Relaxed structures: Pm-3m ScPt3(110) on P21/m MoTe2(001)

5 cells of ScPt3(110) on 5 of MoTe2(001), with [1-1-2] along [120]; the film is strained by +2.8% and −3.5% in the plane and +1.0% along its normal. The learned potential PET-MAD placed the film on the substrate, for up to three pairs of terminations. DFT then relaxed up to 6 Å on each side of the interface, with the rest of the substrate held and the rest of the film rigid, and the same atoms of each slab alone.

The interface (20 Mo, 75 Pt, 25 Sc and 40 Te atoms), relaxed in r2SCAN+rVV10:
160
Lattice="-6.9945 6.3308 0 -10.4918 -6.3308 0 0 0 40.32" pbc="T T F"
Te -11.366 -2.703 7.35
Te -7.869 -2.703 7.35
Te -11.366 3.628 7.35
Te -7.869 3.628 7.35
Te -4.371 3.628 7.35
Te -16.612 0.441 7.922
Te -13.115 0.441 7.922
Te -9.618 0.441 7.922
Te -6.12 0.441 7.922
Te -2.623 0.441 7.922
Mo -13.113 -2.034 9.299
Mo -9.616 -2.034 9.299
Mo -6.119 -2.034 9.299
Mo -9.616 4.297 9.299
Mo -6.119 4.297 9.299
Mo -11.368 -4.321 9.502
Mo -7.871 -4.321 9.502
Mo -11.368 2.01 9.502
Mo -7.871 2.01 9.502
Mo -4.374 2.01 9.502
Te -14.87 -0.468 10.849
Te -11.373 -0.468 10.849
Te -7.876 -0.468 10.849
Te -4.378 -0.468 10.849
Te -0.881 -0.468 10.849
Te -13.115 -3.659 11.451
Te -9.617 -3.659 11.451
Te -6.12 -3.659 11.451
Te -9.617 2.672 11.451
Te -6.12 2.672 11.451
Te -16.62 0.094 14.345
Te -9.563 0.036 14.434
Te -6.159 0.027 14.414
Te -13.089 0.076 14.373
Te -2.616 0.096 14.368
Te -11.352 -2.998 14.875
Te -7.911 3.292 14.906
Te -4.384 3.245 14.985
Te -11.323 3.311 14.951
Te -7.84 -3.07 15.07
Mo -14.885 -0.564 16.283
Mo -11.358 -0.556 16.337
Mo -4.363 -0.54 16.315
Mo -7.854 5.753 16.308
Mo -7.866 -0.577 16.441
Mo -9.75 -4.566 16.463
Mo -12.912 1.73 16.499
Mo -9.617 1.727 16.543
Mo -6.282 1.745 16.479
Mo -2.465 1.786 16.457
Te -6.124 4.2 17.848
Te -13.136 -2.097 17.886
Te -9.573 4.195 17.887
Te -5.999 -2.17 18.014
Te -9.664 -2.095 17.991
Te -14.837 1.146 18.281
Te -4.38 1.156 18.308
Te -11.393 -5.33 18.438
Te -7.879 1.239 18.516
Te -11.311 1.068 18.552
Pt -13.63 -1.613 20.423
Pt -10.732 -0.938 20.369
Pt -11.574 2.951 20.442
Pt -8.827 3.587 20.416
Pt -8.071 -0.348 20.532
Pt -2.519 0.977 20.533
Pt -5.954 4.164 20.452
Pt -10.178 -4.738 20.591
Pt -7.441 -4.144 20.582
Pt -5.26 0.348 20.607
Sc -11.928 -3.124 21.823
Sc -12.605 0.637 21.788
Sc -7.039 1.951 21.806
Sc -7.724 5.701 21.818
Pt -9.138 -2.499 21.929
Sc -6.326 -1.895 21.873
Pt -3.536 -1.269 21.94
Pt -15.402 -0.006 21.94
Pt -9.847 1.303 21.888
Pt -4.229 2.568 21.937
Pt -13.645 -1.56 23.242
Pt -10.885 -0.916 23.242
Pt -8.765 3.489 23.239
Pt -6 4.137 23.245
Pt -10.168 -4.719 23.315
Pt -7.368 -4.088 23.294
Pt -8.081 -0.283 23.282
Pt -5.293 0.324 23.307
Pt -2.474 0.968 23.291
Pt -11.581 2.853 23.269
Pt -11.925 -3.137 24.67
Sc -9.129 -2.501 24.689
Pt -6.326 -1.881 24.683
Sc -3.522 -1.256 24.691
Sc -15.417 0.008 24.684
Pt -12.619 0.648 24.662
Sc -9.826 1.289 24.68
Pt -7.024 1.93 24.672
Sc -4.229 2.563 24.682
Pt -7.729 5.711 24.669
Pt -10.172 -4.727 26.088
Pt -7.375 -4.094 26.088
Pt -13.67 -1.562 26.088
Pt -10.872 -0.929 26.088
Pt -8.074 -0.295 26.088
Pt -5.276 0.338 26.088
Pt -2.478 0.971 26.088
Pt -11.571 2.87 26.088
Pt -8.774 3.503 26.088
Pt -5.976 4.136 26.088
Sc -11.921 -3.144 27.507
Pt -9.123 -2.511 27.507
Sc -6.326 -1.878 27.507
Pt -3.528 -1.245 27.507
Pt -15.418 0.021 27.507
Sc -12.62 0.654 27.507
Pt -9.823 1.287 27.507
Sc -7.025 1.92 27.507
Pt -4.227 2.553 27.507
Sc -7.724 5.719 27.507
Pt -10.176 -4.723 28.904
Pt -7.369 -4.095 28.905
Pt -13.664 -1.563 28.905
Pt -10.875 -0.924 28.904
Pt -8.069 -0.297 28.905
Pt -5.279 0.342 28.904
Pt -2.473 0.97 28.905
Pt -11.575 2.874 28.904
Pt -8.768 3.502 28.905
Pt -5.979 4.14 28.904
Pt -11.919 -3.142 30.342
Sc -9.123 -2.51 30.305
Pt -6.323 -1.875 30.342
Sc -3.528 -1.244 30.305
Sc -15.419 0.022 30.305
Pt -12.618 0.657 30.342
Sc -9.823 1.288 30.305
Pt -7.022 1.923 30.342
Sc -4.227 2.554 30.305
Pt -7.722 5.721 30.342
Pt -10.206 -4.724 31.821
Pt -7.336 -4.09 31.817
Pt -13.631 -1.557 31.817
Pt -10.905 -0.925 31.821
Pt -8.036 -0.291 31.817
Pt -5.31 0.341 31.821
Pt -2.44 0.975 31.817
Pt -11.605 2.873 31.821
Pt -8.735 3.507 31.817
Pt -6.009 4.139 31.821
Pt -9.12 -2.507 32.965
Pt -3.524 -1.241 32.965
Pt -15.415 0.025 32.965
Pt -9.819 1.291 32.965
Pt -4.223 2.558 32.965
Sc -11.92 -3.14 33.055
Sc -6.324 -1.874 33.055
Sc -12.619 0.659 33.055
Sc -7.023 1.925 33.055
Sc -7.723 5.723 33.055

The strained slab of Pm-3m ScPt3(110) alone (75 Pt and 25 Sc atoms), relaxed in r2SCAN+rVV10:
100
Lattice="-6.9945 6.3308 0 -10.4918 -6.3308 0 0 0 25.6" pbc="T T F"
Pt -10.197 -4.748 6.541
Pt -7.335 -4.102 6.541
Pt -13.63 -1.57 6.541
Pt -10.897 -0.949 6.541
Pt -8.034 -0.304 6.541
Pt -5.301 0.316 6.541
Pt -2.439 0.962 6.541
Pt -11.596 2.849 6.541
Pt -8.733 3.495 6.541
Pt -6 4.116 6.541
Sc -11.915 -3.16 7.804
Sc -6.319 -1.894 7.804
Sc -12.614 0.64 7.804
Sc -7.018 1.906 7.804
Sc -7.718 5.704 7.805
Pt -9.117 -2.526 7.884
Pt -3.521 -1.26 7.885
Pt -15.412 0.006 7.885
Pt -9.816 1.272 7.884
Pt -4.221 2.538 7.884
Pt -10.157 -4.743 9.286
Pt -7.379 -4.109 9.286
Pt -13.674 -1.577 9.286
Pt -10.856 -0.944 9.286
Pt -8.078 -0.31 9.286
Pt -5.26 0.322 9.286
Pt -2.483 0.956 9.286
Pt -11.555 2.854 9.286
Pt -8.778 3.488 9.286
Pt -5.96 4.12 9.286
Pt -11.916 -3.16 10.669
Sc -9.118 -2.527 10.688
Pt -6.32 -1.894 10.669
Sc -3.522 -1.261 10.688
Sc -15.413 0.005 10.688
Pt -12.615 0.638 10.669
Sc -9.818 1.271 10.688
Pt -7.02 1.904 10.669
Sc -4.222 2.538 10.688
Pt -7.719 5.703 10.669
Pt -10.168 -4.743 12.078
Pt -7.37 -4.11 12.078
Pt -13.665 -1.578 12.078
Pt -10.867 -0.945 12.078
Pt -8.069 -0.312 12.078
Pt -5.272 0.321 12.078
Pt -2.474 0.954 12.078
Pt -11.567 2.854 12.078
Pt -8.769 3.487 12.078
Pt -5.971 4.12 12.078
Sc -11.916 -3.16 13.497
Pt -9.119 -2.527 13.497
Sc -6.321 -1.894 13.497
Pt -3.523 -1.261 13.497
Pt -15.414 0.005 13.497
Sc -12.616 0.638 13.497
Pt -9.818 1.271 13.497
Sc -7.02 1.904 13.497
Pt -4.222 2.537 13.497
Sc -7.72 5.703 13.497
Pt -10.171 -4.739 14.895
Pt -7.364 -4.111 14.895
Pt -13.659 -1.579 14.895
Pt -10.87 -0.941 14.895
Pt -8.064 -0.313 14.895
Pt -5.275 0.326 14.895
Pt -2.468 0.953 14.895
Pt -11.57 2.858 14.895
Pt -8.763 3.486 14.895
Pt -5.974 4.124 14.895
Pt -11.914 -3.158 16.333
Sc -9.119 -2.527 16.296
Pt -6.318 -1.892 16.333
Sc -3.523 -1.26 16.296
Sc -15.414 0.006 16.296
Pt -12.613 0.641 16.333
Sc -9.818 1.272 16.296
Pt -7.018 1.907 16.333
Sc -4.223 2.538 16.296
Pt -7.717 5.705 16.333
Pt -10.201 -4.74 17.811
Pt -7.332 -4.106 17.808
Pt -13.627 -1.573 17.808
Pt -10.901 -0.941 17.811
Pt -8.031 -0.307 17.808
Pt -5.305 0.325 17.811
Pt -2.435 0.959 17.808
Pt -11.6 2.857 17.811
Pt -8.73 3.491 17.808
Pt -6.005 4.123 17.811
Sc -11.915 -3.156 19.045
Pt -9.115 -2.523 18.955
Sc -6.319 -1.89 19.045
Pt -3.519 -1.257 18.955
Pt -15.41 0.009 18.955
Sc -12.614 0.642 19.045
Pt -9.814 1.275 18.955
Sc -7.019 1.909 19.045
Pt -4.219 2.541 18.955
Sc -7.718 5.707 19.045

The interface (20 Mo, 75 Pt, 25 Sc and 40 Te atoms), relaxed in r2SCAN+rVV10:
160
Lattice="-6.9945 6.3308 0 -10.4918 -6.3308 0 0 0 40.32" pbc="T T F"
Te -13.11 -1.289 7.352
Te -9.613 -1.289 7.352
Te -6.115 -1.29 7.352
Te -2.618 -1.29 7.352
Te -6.115 5.041 7.352
Te -11.364 -4.434 7.922
Te -7.867 -4.434 7.922
Te -11.364 1.897 7.922
Te -7.867 1.897 7.922
Te -4.369 1.897 7.922
Mo -14.86 -1.955 9.302
Mo -11.363 -1.955 9.302
Mo -7.865 -1.955 9.302
Mo -4.368 -1.955 9.302
Mo -7.865 4.376 9.302
Mo -16.613 0.332 9.502
Mo -13.115 0.332 9.502
Mo -9.618 0.332 9.502
Mo -6.121 0.332 9.502
Mo -2.623 0.332 9.502
Te -13.113 -3.527 10.851
Te -9.616 -3.527 10.851
Te -6.119 -3.527 10.851
Te -9.616 2.803 10.851
Te -6.119 2.803 10.851
Te -14.863 -0.332 11.451
Te -11.366 -0.332 11.451
Te -7.869 -0.332 11.451
Te -4.372 -0.332 11.451
Te -0.874 -0.332 11.451
Te -4.363 3.377 14.344
Te -11.369 -2.951 14.359
Te -7.826 -2.886 14.416
Te -11.412 3.438 14.441
Te -7.884 3.388 14.364
Te -13.066 0.218 14.916
Te -2.627 0.177 14.877
Te -9.657 0.195 14.965
Te -16.593 0.264 14.992
Te -6.145 0.23 15.076
Mo -13.122 -2.252 16.299
Mo -9.628 -2.297 16.306
Mo -9.601 4.059 16.326
Mo -6.104 4.064 16.274
Mo -6.121 -2.262 16.443
Mo -11.519 -4.612 16.463
Mo -7.695 -4.576 16.495
Mo -4.243 1.732 16.469
Mo -8.051 1.768 16.509
Mo -11.363 1.776 16.558
Te -14.856 -0.701 17.847
Te -11.402 -0.697 17.893
Te -7.843 5.604 17.882
Te -7.98 -0.673 18.017
Te -4.315 -0.734 17.977
Te -9.605 -3.982 18.311
Te -6.135 2.37 18.287
Te -13.086 -3.823 18.434
Te -13.097 2.253 18.541
Te -9.663 2.461 18.549
Pt -3.282 -1.831 20.366
Pt -12.182 -0.012 20.41
Pt -7.379 5.17 20.428
Pt -11.503 -3.744 20.537
Pt -5.948 -2.42 20.516
Pt -15.055 -0.609 20.451
Pt -9.436 0.614 20.456
Pt -8.763 -3.117 20.602
Pt -6.578 1.376 20.592
Pt -3.839 1.978 20.588
Sc -13.285 -2.133 21.82
Sc -2.091 0.357 21.819
Sc -13.975 1.616 21.806
Sc -8.405 2.929 21.792
Pt -9.785 -5.335 21.934
Pt -10.486 -1.494 21.936
Sc -7.689 -0.875 21.872
Pt -4.879 -0.27 21.924
Pt -11.167 2.266 21.887
Pt -5.607 3.57 21.945
Pt -3.131 -1.85 23.24
Pt -15.01 -0.57 23.244
Pt -12.245 0.081 23.241
Pt -7.366 5.128 23.24
Pt -11.541 -3.734 23.291
Pt -8.726 -3.087 23.305
Pt -5.937 -2.482 23.277
Pt -9.431 0.714 23.271
Pt -6.647 1.322 23.297
Pt -3.847 1.953 23.312
Sc -9.786 -5.326 24.681
Pt -13.282 -2.144 24.668
Sc -10.495 -1.508 24.688
Pt -7.69 -0.883 24.682
Sc -4.886 -0.264 24.687
Pt -2.091 0.373 24.668
Pt -13.987 1.639 24.671
Sc -11.185 2.279 24.679
Pt -8.39 2.92 24.662
Sc -5.593 3.56 24.684
Pt -11.537 -3.734 26.087
Pt -8.739 -3.101 26.087
Pt -5.942 -2.467 26.087
Pt -3.144 -1.834 26.087
Pt -15.035 -0.568 26.087
Pt -12.237 0.065 26.087
Pt -9.439 0.698 26.087
Pt -6.641 1.331 26.087
Pt -3.843 1.964 26.087
Pt -7.341 5.129 26.087
Pt -9.789 -5.316 27.506
Sc -13.286 -2.151 27.506
Pt -10.488 -1.518 27.506
Sc -7.69 -0.885 27.506
Pt -4.892 -0.252 27.506
Sc -2.095 0.381 27.506
Sc -13.985 1.647 27.506
Pt -11.188 2.281 27.506
Sc -8.39 2.914 27.506
Pt -5.592 3.547 27.506
Pt -11.54 -3.73 28.903
Pt -8.734 -3.102 28.903
Pt -5.945 -2.463 28.903
Pt -3.138 -1.836 28.903
Pt -15.029 -0.57 28.903
Pt -12.24 0.069 28.903
Pt -9.433 0.697 28.903
Pt -6.644 1.335 28.903
Pt -3.838 1.963 28.903
Pt -7.344 5.133 28.903
Sc -9.789 -5.315 30.304
Pt -13.284 -2.148 30.341
Sc -10.488 -1.517 30.304
Pt -7.688 -0.882 30.341
Sc -4.893 -0.251 30.304
Pt -2.092 0.384 30.341
Pt -13.983 1.65 30.341
Sc -11.188 2.281 30.304
Pt -8.387 2.916 30.341
Sc -5.592 3.548 30.304
Pt -11.571 -3.73 31.82
Pt -8.701 -3.096 31.816
Pt -5.975 -2.464 31.82
Pt -3.105 -1.83 31.816
Pt -14.996 -0.564 31.816
Pt -12.27 0.068 31.82
Pt -9.4 0.702 31.816
Pt -6.675 1.334 31.82
Pt -3.805 1.968 31.816
Pt -7.374 5.133 31.82
Pt -9.785 -5.312 32.964
Pt -10.484 -1.514 32.964
Pt -4.889 -0.248 32.964
Pt -11.184 2.285 32.964
Pt -5.588 3.551 32.964
Sc -13.284 -2.146 33.054
Sc -7.689 -0.88 33.054
Sc -2.093 0.386 33.054
Sc -13.984 1.652 33.054
Sc -8.388 2.918 33.054

The interface (20 Mo, 75 Pt, 25 Sc and 40 Te atoms), relaxed in r2SCAN+rVV10:
160
Lattice="-6.9945 6.3308 0 -10.4918 -6.3308 0 0 0 40.32" pbc="T T F"
Te -11.366 -2.703 7.289
Te -7.869 -2.703 7.289
Te -11.366 3.628 7.289
Te -7.869 3.628 7.289
Te -4.371 3.628 7.289
Te -16.612 0.441 7.861
Te -13.115 0.441 7.861
Te -9.618 0.441 7.861
Te -6.12 0.441 7.861
Te -2.623 0.441 7.861
Mo -13.113 -2.034 9.238
Mo -9.616 -2.034 9.238
Mo -6.119 -2.034 9.238
Mo -9.616 4.297 9.238
Mo -6.119 4.297 9.238
Mo -11.368 -4.321 9.441
Mo -7.871 -4.321 9.441
Mo -11.368 2.01 9.441
Mo -7.871 2.01 9.441
Mo -4.374 2.01 9.441
Te -14.87 -0.468 10.788
Te -11.373 -0.468 10.788
Te -7.876 -0.468 10.788
Te -4.378 -0.468 10.788
Te -0.881 -0.468 10.788
Te -13.115 -3.659 11.39
Te -9.617 -3.659 11.39
Te -6.12 -3.659 11.39
Te -9.617 2.672 11.39
Te -6.12 2.672 11.39
Te -6.09 0.012 14.389
Te -2.613 -0.003 14.384
Te -16.658 0.073 14.368
Te -13.112 0.142 14.449
Te -9.623 0.06 14.387
Te -11.384 -3.021 14.882
Te -11.386 3.255 14.942
Te -4.356 3.295 14.863
Te -7.88 3.172 15.022
Te -7.836 -3.118 15.077
Mo -14.93 -0.577 16.311
Mo -7.874 -0.567 16.324
Mo -7.859 5.689 16.339
Mo -11.34 -0.567 16.369
Mo -4.339 -0.606 16.361
Mo -9.781 -4.569 16.462
Mo -9.793 1.697 16.536
Mo -5.911 1.724 16.454
Mo -2.626 1.728 16.454
Mo -12.939 1.724 16.616
Te -13.136 -2.143 17.758
Te -9.62 4.139 17.925
Te -6.063 4.153 17.927
Te -9.633 -2.084 17.968
Te -6.118 -2.113 17.956
Te -7.81 1.214 18.29
Te -11.372 -5.291 18.4
Te -14.971 1.05 18.372
Te -4.329 1.075 18.458
Te -11.267 0.978 18.744
Pt -10.404 -1.085 20.409
Pt -9.694 -4.944 20.592
Sc -8.276 3.337 20.649
Pt -5.533 3.926 20.612
Sc -13.247 -1.783 20.67
Sc -7.598 -0.573 20.653
Pt -11.066 2.777 20.716
Pt -4.836 -0.003 20.758
Sc -13.791 2.138 20.756
Sc -2.114 0.736 20.9
Pt -11.443 -3.315 21.96
Pt -8.691 -2.696 21.957
Pt -14.935 -0.171 21.975
Pt -12.129 0.4 21.982
Pt -9.325 1.09 21.967
Pt -6.578 1.692 21.976
Pt -3.793 2.416 22.031
Pt -7.255 5.505 22.01
Pt -5.877 -2.062 22.09
Pt -3.027 -1.49 22.082
Pt -13.187 -1.75 23.438
Pt -13.899 2.031 23.444
Sc -9.705 -4.924 23.458
Sc -10.394 -1.123 23.454
Pt -7.635 -0.494 23.451
Sc -4.81 0.162 23.524
Pt -2.013 0.784 23.509
Sc -11.1 2.633 23.503
Pt -8.275 3.284 23.459
Sc -5.512 3.949 23.481
Pt -11.451 -3.338 24.885
Pt -8.648 -2.712 24.882
Pt -5.871 -2.082 24.907
Pt -3.046 -1.452 24.906
Pt -14.941 -0.166 24.883
Pt -12.163 0.445 24.887
Pt -9.341 1.089 24.895
Pt -6.564 1.717 24.9
Pt -3.744 2.375 24.905
Pt -7.258 5.52 24.9
Pt -9.702 -4.925 26.298
Sc -13.199 -1.76 26.298
Pt -10.401 -1.127 26.298
Sc -7.603 -0.494 26.298
Pt -4.805 0.14 26.298
Sc -2.008 0.773 26.298
Sc -13.898 2.039 26.298
Pt -11.1 2.672 26.298
Sc -8.303 3.305 26.298
Pt -5.505 3.938 26.298
Pt -11.45 -3.342 27.717
Pt -8.652 -2.709 27.717
Pt -5.855 -2.076 27.717
Pt -3.057 -1.443 27.717
Pt -14.947 -0.177 27.717
Pt -12.15 0.456 27.717
Pt -9.352 1.089 27.717
Pt -6.554 1.722 27.717
Pt -3.756 2.355 27.717
Pt -7.253 5.521 27.717
Sc -9.699 -4.925 29.112
Pt -13.198 -1.759 29.11
Sc -10.398 -1.126 29.112
Pt -7.602 -0.492 29.11
Sc -4.803 0.14 29.112
Pt -2.007 0.774 29.11
Pt -13.897 2.04 29.11
Sc -11.098 2.672 29.112
Pt -8.302 3.306 29.11
Sc -5.502 3.938 29.112
Pt -11.442 -3.343 30.492
Pt -8.654 -2.706 30.493
Pt -5.847 -2.076 30.492
Pt -3.059 -1.44 30.493
Pt -14.949 -0.174 30.493
Pt -12.142 0.456 30.492
Pt -9.354 1.092 30.493
Pt -6.546 1.722 30.492
Pt -3.758 2.358 30.493
Pt -7.246 5.52 30.492
Pt -9.697 -4.922 31.909
Pt -10.397 -1.124 31.909
Pt -4.801 0.143 31.909
Pt -11.096 2.675 31.909
Pt -5.5 3.941 31.909
Sc -13.191 -1.756 31.975
Sc -7.596 -0.49 31.975
Sc -2 0.776 31.975
Sc -13.891 2.042 31.975
Sc -8.295 3.308 31.975
Pt -11.48 -3.344 33.241
Pt -8.605 -2.7 33.24
Pt -5.884 -2.078 33.241
Pt -3.01 -1.434 33.24
Pt -14.9 -0.168 33.24
Pt -12.179 0.455 33.241
Pt -9.305 1.098 33.24
Pt -6.584 1.721 33.241
Pt -3.709 2.364 33.24
Pt -7.283 5.519 33.241

The strained slab of Pm-3m ScPt3(110) alone (75 Pt and 25 Sc atoms), relaxed in r2SCAN+rVV10:
100
Lattice="-6.9945 6.3308 0 -10.4918 -6.3308 0 0 0 25.6" pbc="T T F"
Sc -13.194 -1.73 6.544
Sc -7.598 -0.464 6.544
Sc -2.003 0.802 6.544
Sc -13.893 2.068 6.544
Sc -8.297 3.334 6.544
Pt -9.696 -4.896 6.636
Pt -10.396 -1.097 6.636
Pt -4.8 0.17 6.636
Pt -11.095 2.702 6.636
Pt -5.499 3.968 6.636
Pt -11.482 -3.315 7.769
Pt -8.61 -2.678 7.77
Pt -5.886 -2.049 7.769
Pt -3.015 -1.412 7.771
Pt -14.905 -0.146 7.771
Pt -12.181 0.483 7.77
Pt -9.309 1.12 7.771
Pt -6.586 1.749 7.769
Pt -3.714 2.387 7.771
Pt -7.285 5.548 7.769
Sc -9.697 -4.896 9.296
Pt -13.193 -1.731 9.259
Sc -10.395 -1.098 9.296
Pt -7.597 -0.464 9.259
Sc -4.8 0.169 9.296
Pt -2.002 0.802 9.259
Pt -13.892 2.068 9.259
Sc -11.095 2.701 9.296
Pt -8.297 3.334 9.259
Sc -5.5 3.967 9.296
Pt -11.451 -3.315 10.691
Pt -8.642 -2.679 10.691
Pt -5.855 -2.049 10.691
Pt -3.046 -1.413 10.691
Pt -14.937 -0.147 10.691
Pt -12.15 0.484 10.691
Pt -9.341 1.119 10.691
Pt -6.554 1.75 10.691
Pt -3.745 2.385 10.691
Pt -7.254 5.548 10.691
Pt -9.697 -4.897 12.103
Sc -13.194 -1.732 12.103
Pt -10.396 -1.098 12.103
Sc -7.599 -0.465 12.103
Pt -4.801 0.168 12.103
Sc -2.003 0.801 12.103
Sc -13.894 2.067 12.103
Pt -11.096 2.7 12.103
Sc -8.298 3.333 12.103
Pt -5.5 3.966 12.103
Pt -11.445 -3.314 13.522
Pt -8.648 -2.681 13.522
Pt -5.85 -2.048 13.522
Pt -3.052 -1.415 13.522
Pt -14.943 -0.149 13.522
Pt -12.145 0.484 13.522
Pt -9.347 1.117 13.522
Pt -6.549 1.75 13.522
Pt -3.752 2.384 13.522
Pt -7.249 5.549 13.522
Sc -9.694 -4.897 14.916
Pt -13.193 -1.73 14.915
Sc -10.393 -1.098 14.916
Pt -7.598 -0.464 14.915
Sc -4.798 0.168 14.916
Pt -2.002 0.802 14.915
Pt -13.893 2.068 14.915
Sc -11.093 2.7 14.916
Pt -8.297 3.334 14.915
Sc -5.497 3.967 14.916
Pt -11.438 -3.314 16.296
Pt -8.649 -2.678 16.297
Pt -5.842 -2.048 16.296
Pt -3.054 -1.412 16.297
Pt -14.945 -0.146 16.297
Pt -12.137 0.484 16.296
Pt -9.349 1.121 16.297
Pt -6.541 1.75 16.296
Pt -3.753 2.387 16.297
Pt -7.241 5.549 16.296
Pt -9.693 -4.894 17.713
Pt -10.392 -1.095 17.713
Pt -4.796 0.171 17.713
Pt -11.091 2.703 17.713
Pt -5.496 3.969 17.713
Sc -13.187 -1.728 17.779
Sc -7.591 -0.462 17.779
Sc -1.996 0.804 17.779
Sc -13.886 2.07 17.779
Sc -8.291 3.337 17.779
Pt -11.475 -3.316 19.046
Pt -8.601 -2.672 19.044
Pt -5.88 -2.05 19.046
Pt -3.005 -1.406 19.044
Pt -14.896 -0.14 19.044
Pt -12.175 0.483 19.046
Pt -9.3 1.126 19.044
Pt -6.579 1.749 19.046
Pt -3.704 2.393 19.044
Pt -7.278 5.547 19.046
